Computed properties of Zn5Al2S8 (I-4m2)

This crystal was derived from Zn5In2S8 (I-4m2; itself a constructed crystal) by replacing In by Al.

We optimised the atoms and lattice with plane-wave r2SCAN in our DFT code, keeping the symmetry. We then ran the hybrid HSE06 (VASP) on the result.

Computing times, on virtual CPUs of a shared AMD EPYC server
Method | k-points | One run
r2SCAN (our DFT code) | 5×5×5 | 58 s on 1 CPU
LMBJ (VASP) | 5×5×5 | not given
HSE06 (VASP) | 3×3×3 | not given
HISS (our DFT code) | 3×3×3 | 38 s on 2 CPUs
One run is the wall time to compute the 15-atom cell from scratch, at fixed geometry with those k-points, plus any analysis of its bands, orbitals and charges, which differs between methods.

The formation energy's elemental references include the S8 molecule. For the thermal conductivity, force constants were fitted to randomly displaced supercells, with k-meshes of their own, for the phonons' Boltzmann equation with three-phonon, four-phonon and isotope scattering. The crystal is perfect, ordered and at its 0 K volume, and conduction and scattering by electrons are left out. With r2SCAN or PBEsol, half of about 90 measured crystals came within a fifth and nine in ten within a factor of 2, not counting the softest and most anharmonic, for which no value is given. A learned potential lacks long-range dipole forces, and is typically 10 to 25% from DFT.

The crystal is tetragonal (I-4m2). Its primitive cell in extended XYZ format, in Å:
15
Lattice="-3.7804 3.7804 5.2615 3.7804 -3.7804 5.2615 3.7804 3.7804 -5.2615" pbc="T T T"
S 1.932 3.78 -1.207
S 3.78 1.932 1.207
S 1.848 0 4.055
S 0 1.848 6.469
S 1.85 3.78 3.949
S 0 5.63 1.312
S -1.85 3.78 3.949
S 0 1.931 1.312
Zn 0 0 0
Zn 1.983 1.797 2.631
Zn 1.983 -1.797 2.631
Zn 5.578 -1.797 2.631
Zn 5.578 1.797 2.631
Al 3.78 0 5.172
Al 3.78 0 0.089

At 0 K, r2SCAN finds no imaginary vibration at the zone centre.

Property | r2SCAN | HSE06
Band gap (eV) | 2.96 | 3.58
Formation energy (eV/atom) | −1.077 | n/a
Volume per atom (Å³) | 20.05 | n/a
Mean lattice thermal conductivity at 300 K (W/(m K)) | 11.3 | n/a

In r2SCAN the gap is direct; the valence edge is mainly S p; the conduction edge is mainly Zn s and S s.